Relaxed surfaces of HfNiGa (P-62m)

Miller indices refer to the conventional cell with roughly a = 6.8 Å, c = 3.4 Å. A slab's termination, or an adsorbate's site, needn't be the most stable one. Unless it was free, the lattice is the bulk crystal's, which may come from another functional.

A (11-21) slab (12 Ga, 12 Hf and 12 Ni atoms), relaxed in r2SCAN with the first 20 atoms held:
36
Lattice="7.6153 0 0 -1.5493 7.4561 0 0 0 23.4102" pbc="T T F"
Ni 3.891 1.47 6.436
Ni 0.647 4.109 6.436
Hf 5.804 3.293 6.631
Hf 2.043 6.352 6.631
Ga 6.151 0.425 6.752
Ga -0.835 6.108 6.752
Ga 3.023 3.716 6.978
Hf 1.26 1.549 7.109
Ni 4.502 5.534 7.474
Ni 6.819 2.141 8.653
Ni 0.709 7.112 8.653
Hf 4.239 1.449 8.889
Hf 0.556 4.445 8.889
Ga 5.355 4.144 9.279
Ga 2.968 6.087 9.279
Hf 5.744 7.061 9.383
Ga 1.463 1.798 9.804
Ni 3.011 3.701 9.854
Ni 5.313 0.291 11.056
Ni -0.797 5.261 11.056
Hf 6.648 2.579 11.329
Hf 1.173 7.034 11.329
Ga 3.792 2.262 11.693
Ga 1.443 4.173 11.693
Hf 4.199 5.162 11.746
Ga 5.991 7.364 12.106
Ni 1.446 1.777 12.322
Ni 5.319 3.493 13.433
Ni 2.337 5.919 13.433
Hf 5.201 0.809 13.683
Hf -0.267 5.257 13.683
Hf 2.725 3.349 14.101
Ga 2.503 0.431 14.269
Ga -0.087 2.538 14.269
Ni 0.114 0.141 14.373
Ga 4.626 5.686 14.512

A (11-21) slab with H added as an adsorbate (12 Ga, 1 H, 12 Hf and 12 Ni atoms), relaxed in r2SCAN with the first 20 atoms held:
37
Lattice="7.6153 0 0 -1.5493 7.4561 0 0 0 23.4102" pbc="T T F"
Ni 0.084 0.103 6.426
Ga 4.617 5.675 6.354
Ga 2.468 0.461 6.666
Ga -0.051 2.51 6.666
Hf 2.744 3.372 6.825
Hf 5.189 0.826 7.221
Hf -0.247 5.249 7.221
Ni 5.344 3.5 7.481
Ni 2.34 5.945 7.481
Ni 1.506 1.851 8.653
Ga 6.023 7.403 8.703
Hf 4.239 5.21 9.125
Ga 3.85 2.294 9.229
Ga 1.463 4.236 9.229
Hf 6.666 2.594 9.619
Hf 1.184 7.054 9.619
Ni 5.313 0.291 9.854
Ni -0.797 5.261 9.854
Ga 1.463 1.798 11.106
Ni 3.011 3.701 11.056
Ga 5.358 4.164 11.609
Ga 2.961 6.096 11.596
Hf 5.716 7.083 11.561
Hf 0.572 4.439 12.029
Hf 4.262 1.46 12.05
Ni 0.686 7.082 12.206
Ni 6.833 2.165 12.287
Ni 4.453 5.557 13.42
Hf 1.308 1.506 13.845
Ga 3.009 3.725 13.924
Ga -0.884 6.063 14.125
Ga 6.135 0.445 14.182
Hf 5.782 3.292 14.278
Hf 1.983 6.397 14.28
Ni 0.642 4.099 14.458
Ni 3.894 1.496 14.569
H 2.685 0.618 15.295

A (11-21) slab with H added as an adsorbate (12 Ga, 1 H, 12 Hf and 12 Ni atoms), relaxed in r2SCAN with the first 20 atoms held:
37
Lattice="7.6153 0 0 -1.5493 7.4561 0 0 0 23.4102" pbc="T T F"
Ni 3.891 1.47 6.436
Ni 0.647 4.109 6.436
Hf 5.804 3.293 6.631
Hf 2.043 6.352 6.631
Ga 6.151 0.425 6.752
Ga -0.835 6.108 6.752
Ga 3.023 3.716 6.978
Hf 1.26 1.549 7.109
Ni 4.502 5.534 7.474
Ni 6.819 2.141 8.653
Ni 0.709 7.112 8.653
Hf 4.239 1.449 8.889
Hf 0.556 4.445 8.889
Ga 5.355 4.144 9.279
Ga 2.968 6.087 9.279
Hf 5.744 7.061 9.383
Ga 1.463 1.798 9.804
Ni 3.011 3.701 9.854
Ni 5.313 0.291 11.056
Ni -0.797 5.261 11.056
Hf 6.645 2.578 11.323
Hf 1.174 7.029 11.32
Ga 3.782 2.258 11.689
Ga 1.447 4.168 11.695
Hf 4.194 5.166 11.728
Ga 5.984 7.361 12.127
Ni 1.43 1.774 12.343
Ni 5.347 3.505 13.394
Ni 2.341 5.936 13.424
Hf 5.2 0.822 13.692
Hf -0.254 5.293 13.685
Hf 2.769 3.358 14.097
Ga -0.046 2.605 14.235
Ga 2.507 0.436 14.271
Ni 0.089 0.154 14.431
Ga 4.642 5.656 14.478
H 6.694 1.114 15.176

A (11-21) slab (12 Ga, 12 Hf and 12 Ni atoms), relaxed in r2SCAN with the first 20 atoms held:
36
Lattice="7.6153 0 0 -1.5493 7.4561 0 0 0 23.4102" pbc="T T F"
Ni 0.084 0.103 6.426
Ga 4.617 5.675 6.354
Ga 2.468 0.461 6.666
Ga -0.051 2.51 6.666
Hf 2.744 3.372 6.825
Hf 5.189 0.826 7.221
Hf -0.247 5.249 7.221
Ni 5.344 3.5 7.481
Ni 2.34 5.945 7.481
Ni 1.506 1.851 8.653
Ga 6.023 7.403 8.703
Hf 4.239 5.21 9.125
Ga 3.85 2.294 9.229
Ga 1.463 4.236 9.229
Hf 6.666 2.594 9.619
Hf 1.184 7.054 9.619
Ni 5.313 0.291 9.854
Ni -0.797 5.261 9.854
Ga 1.463 1.798 11.106
Ni 3.011 3.701 11.056
Ga 5.362 4.164 11.602
Ga 2.985 6.097 11.602
Hf 5.744 7.062 11.575
Hf 4.27 1.465 12.048
Hf 0.565 4.479 12.047
Ni 6.826 2.16 12.265
Ni 0.724 7.122 12.263
Ni 4.52 5.558 13.436
Hf 1.279 1.572 13.801
Ga 3.039 3.737 13.925
Ga 6.174 0.452 14.187
Ga -0.814 6.141 14.188
Hf 5.821 3.327 14.278
Hf 2.069 6.378 14.278
Ni 3.912 1.496 14.494
Ni 0.667 4.134 14.493
